Relaxed structures: P63/mmc Tc(10-11) on Fm-3m CdF2(110)

6 cells of Tc(10-11) on 4 of CdF2(110), with [1-10-1] along [1-1-2]; the film is strained by +2.5% and −2.2% in the plane and +0.2% along its normal. The learned potential PET-MAD placed the film on the substrate, for up to three pairs of terminations. DFT then relaxed up to 6 Å on each side of the interface, with the rest of the substrate held and the rest of the film rigid, and the same atoms of each slab alone.

The interface (Cd40F80Tc72), relaxed in r2SCAN+rVV10:
192
Lattice="3.8031 5.3784 0 -11.4094 5.3784 0 0 0 43.2" pbc="T T F"
F -7.609 3.964 6.647
F -3.805 3.964 6.647
F -0.002 3.964 6.647
F -7.609 9.342 6.647
F 0.003 1.417 6.654
F -7.603 6.795 6.654
F -3.8 6.795 6.654
F 0.003 6.795 6.654
Cd -5.704 2.69 6.844
Cd -1.9 2.69 6.844
Cd 1.903 2.69 6.844
Cd -5.704 8.069 6.844
Cd -7.607 5.378 8.494
Cd -3.804 5.378 8.494
Cd -0.001 5.378 8.494
Cd 3.802 5.378 8.494
F -1.901 1.318 8.626
F -5.707 4.059 8.63
F -1.903 4.059 8.63
F 1.9 4.059 8.63
F -9.508 6.697 8.626
F -5.705 6.697 8.626
F -1.901 6.697 8.626
F -5.707 9.437 8.63
F -0.001 1.342 10.475
Cd -1.903 2.689 10.51
Cd 1.9 2.689 10.51
F -7.608 4.034 10.475
F -3.805 4.034 10.475
F -0.002 4.034 10.475
F -7.607 6.721 10.475
F -3.804 6.721 10.475
F -0.001 6.721 10.475
Cd -5.706 8.067 10.51
Cd -1.903 8.067 10.51
F -7.608 9.412 10.475
Cd 0 0 12.376
F -1.902 1.345 12.376
F -5.705 4.034 12.376
F -1.902 4.034 12.376
F 1.902 4.034 12.376
Cd -7.606 5.378 12.376
Cd -3.803 5.379 12.376
Cd 0 5.378 12.376
F -9.508 6.723 12.376
F -5.705 6.723 12.376
F -1.902 6.723 12.376
F -5.705 9.412 12.376
F 0 1.345 14.277
Cd -5.705 2.689 14.277
Cd -1.902 2.689 14.277
Cd 1.902 2.689 14.277
F -7.606 4.034 14.277
F -3.803 4.034 14.277
F 0 4.034 14.277
F -7.606 6.723 14.277
F -3.803 6.723 14.277
F 0 6.723 14.277
Cd -5.705 8.068 14.277
F -7.606 9.412 14.277
Cd 0 0 16.179
F -1.902 1.345 16.179
F -5.705 4.034 16.179
F -1.902 4.034 16.179
F 1.902 4.034 16.179
Cd -7.606 5.378 16.179
Cd -3.803 5.379 16.179
Cd 0 5.378 16.179
F -9.508 6.723 16.179
F -5.705 6.723 16.179
F -1.902 6.723 16.179
F -5.705 9.412 16.179
F 0 1.345 18.081
Cd -5.705 2.689 18.081
Cd -1.902 2.689 18.081
Cd 1.902 2.689 18.081
F -7.606 4.034 18.081
F -3.803 4.034 18.081
F 0 4.034 18.081
F -7.606 6.723 18.081
F -3.803 6.723 18.081
F 0 6.723 18.081
Cd -5.705 8.068 18.081
F -7.606 9.412 18.081
Cd -3.783 5.39 19.941
Cd 0 5.363 19.943
F -1.87 6.727 19.946
Cd -0.01 0.008 19.997
F -1.866 1.343 19.965
F -1.937 4.019 19.996
F 1.902 4.03 19.981
F -5.676 4.062 19.955
Cd -7.587 5.41 19.987
F -9.545 6.734 20.016
F -5.71 6.751 19.968
F -5.665 9.451 20.006
F -3.767 6.803 21.748
Cd -5.635 2.734 21.828
F -0.059 3.99 21.825
F 0.056 6.693 21.796
Cd -1.927 2.629 21.936
Cd 1.866 2.704 21.881
F -7.424 4.117 21.939
F -3.808 4.08 21.925
F -7.595 6.764 21.875
Cd -5.669 8.136 21.856
F -7.631 9.414 21.885
F -0.088 1.289 22.01
Cd -3.621 5.552 23.619
F -1.784 6.823 23.605
Cd -0.158 5.293 23.691
F -5.543 6.841 23.71
F -5.616 9.479 23.678
F 1.785 4.076 23.776
Cd -7.496 5.496 23.768
F -9.53 6.89 23.789
Cd -7.611 10.636 23.835
F -1.848 3.829 23.894
F -2.274 1.439 24.053
F -5.576 3.881 24.274
Tc -9.963 6.947 25.864
Tc -5.021 6.971 25.916
Tc 1.173 4.174 26.006
Tc -4.076 4.308 25.993
Tc 0.414 6.955 25.972
Tc -5.256 9.647 25.986
Tc -6.568 3.469 26.248
Tc -1.48 3.534 26.188
Tc -0.89 0.816 26.341
Tc -2.331 6.201 26.286
Tc -7.735 8.815 26.311
Tc -7.349 6.206 26.437
Tc -5.453 5.277 27.948
Tc -0.433 5.284 27.865
Tc -4.872 2.578 27.97
Tc 0.205 2.623 27.985
Tc -10.528 5.306 27.976
Tc -6.075 8.02 28.068
Tc -2.374 1.872 28.234
Tc -3.622 7.209 28.23
Tc -8.024 4.488 28.337
Tc -2.947 4.533 28.276
Tc 2.089 4.539 28.286
Tc -8.737 7.22 28.291
Tc -0.504 0.997 30.08
Tc -6.192 3.647 30.087
Tc -1.13 3.692 30.082
Tc -6.86 6.345 30.091
Tc -1.777 6.346 30.061
Tc -7.492 9.043 30.095
Tc -3.706 2.88 30.382
Tc 1.348 2.889 30.396
Tc -9.442 5.569 30.402
Tc -4.363 5.566 30.39
Tc 0.719 5.58 30.364
Tc -4.991 8.268 30.421
Tc -1.927 1.998 32.121
Tc -7.631 4.687 32.121
Tc -2.56 4.687 32.121
Tc 2.51 4.687 32.121
Tc -8.265 7.376 32.121
Tc -3.194 7.376 32.121
Tc 0.603 1.241 32.475
Tc -5.102 3.93 32.475
Tc -0.031 3.93 32.475
Tc -5.736 6.619 32.475
Tc -0.665 6.619 32.475
Tc -6.37 9.309 32.475
Tc -3.319 3.035 34.283
Tc 1.752 3.035 34.283
Tc -9.024 5.724 34.283
Tc -3.953 5.725 34.283
Tc 1.118 5.724 34.283
Tc -4.587 8.414 34.283
Tc -0.793 2.273 34.533
Tc -6.497 4.963 34.533
Tc -1.427 4.963 34.533
Tc -7.131 7.652 34.533
Tc -2.06 7.652 34.533
Tc -7.765 10.341 34.533
Tc 0.954 1.421 36.314
Tc -4.751 4.11 36.314
Tc 0.32 4.11 36.314
Tc -5.385 6.799 36.314
Tc -0.314 6.799 36.314
Tc -6.019 9.489 36.314
Tc -2.185 3.102 36.561
Tc -7.89 5.792 36.561
Tc -2.819 5.792 36.561
Tc 2.252 5.792 36.561
Tc -8.523 8.481 36.561
Tc -3.453 8.481 36.561

The strained slab of P63/mmc Tc(10-11) alone (Tc72), relaxed in r2SCAN+rVV10:
72
Lattice="3.8031 5.3784 0 -11.4094 5.3784 0 0 0 24" pbc="T T F"
Tc -4.152 4.233 6.699
Tc 0.918 4.232 6.7
Tc -5.419 9.61 6.7
Tc -3.166 1.633 6.767
Tc -9.503 7.012 6.766
Tc -4.433 7.013 6.766
Tc -0.806 0.744 6.992
Tc -6.529 3.624 7
Tc -1.459 3.625 7
Tc -7.144 6.123 6.992
Tc -2.074 6.123 6.992
Tc -7.798 9.003 7
Tc -4.742 2.626 8.723
Tc 0.329 2.626 8.723
Tc -6.01 8.005 8.723
Tc -10.414 5.366 8.769
Tc -5.343 5.366 8.769
Tc -0.272 5.366 8.769
Tc -2.24 1.869 9.018
Tc -7.972 4.533 8.992
Tc -2.901 4.533 8.992
Tc 2.17 4.533 8.992
Tc -8.578 7.247 9.018
Tc -3.507 7.247 9.018
Tc -0.405 0.989 10.843
Tc -6.1 3.694 10.833
Tc -1.029 3.693 10.833
Tc -6.744 6.367 10.843
Tc -1.673 6.367 10.843
Tc -7.368 9.072 10.833
Tc -3.627 2.898 11.134
Tc 1.444 2.898 11.134
Tc -9.321 5.6 11.141
Tc -4.25 5.6 11.141
Tc 0.821 5.6 11.141
Tc -4.894 8.277 11.134
Tc -1.822 2.024 12.874
Tc -7.527 4.713 12.874
Tc -2.456 4.713 12.874
Tc 2.615 4.713 12.874
Tc -8.161 7.402 12.874
Tc -3.09 7.402 12.874
Tc 0.707 1.267 13.228
Tc -4.997 3.956 13.228
Tc 0.074 3.956 13.228
Tc -5.631 6.645 13.228
Tc -0.56 6.645 13.228
Tc -6.265 9.335 13.228
Tc -3.215 3.061 15.036
Tc 1.856 3.061 15.036
Tc -8.919 5.751 15.036
Tc -3.849 5.751 15.036
Tc 1.222 5.751 15.036
Tc -4.482 8.44 15.036
Tc -0.688 2.299 15.286
Tc -6.393 4.989 15.286
Tc -1.322 4.989 15.286
Tc -7.027 7.678 15.286
Tc -1.956 7.678 15.286
Tc -7.661 10.367 15.286
Tc -4.646 4.136 17.067
Tc 0.424 4.136 17.067
Tc -10.351 6.825 17.067
Tc -5.28 6.825 17.067
Tc -0.209 6.825 17.067
Tc -5.914 9.515 17.067
Tc -2.08 3.128 17.314
Tc -7.785 5.818 17.314
Tc -2.714 5.818 17.314
Tc 2.357 5.818 17.314
Tc -8.419 8.507 17.314
Tc -3.348 8.507 17.314
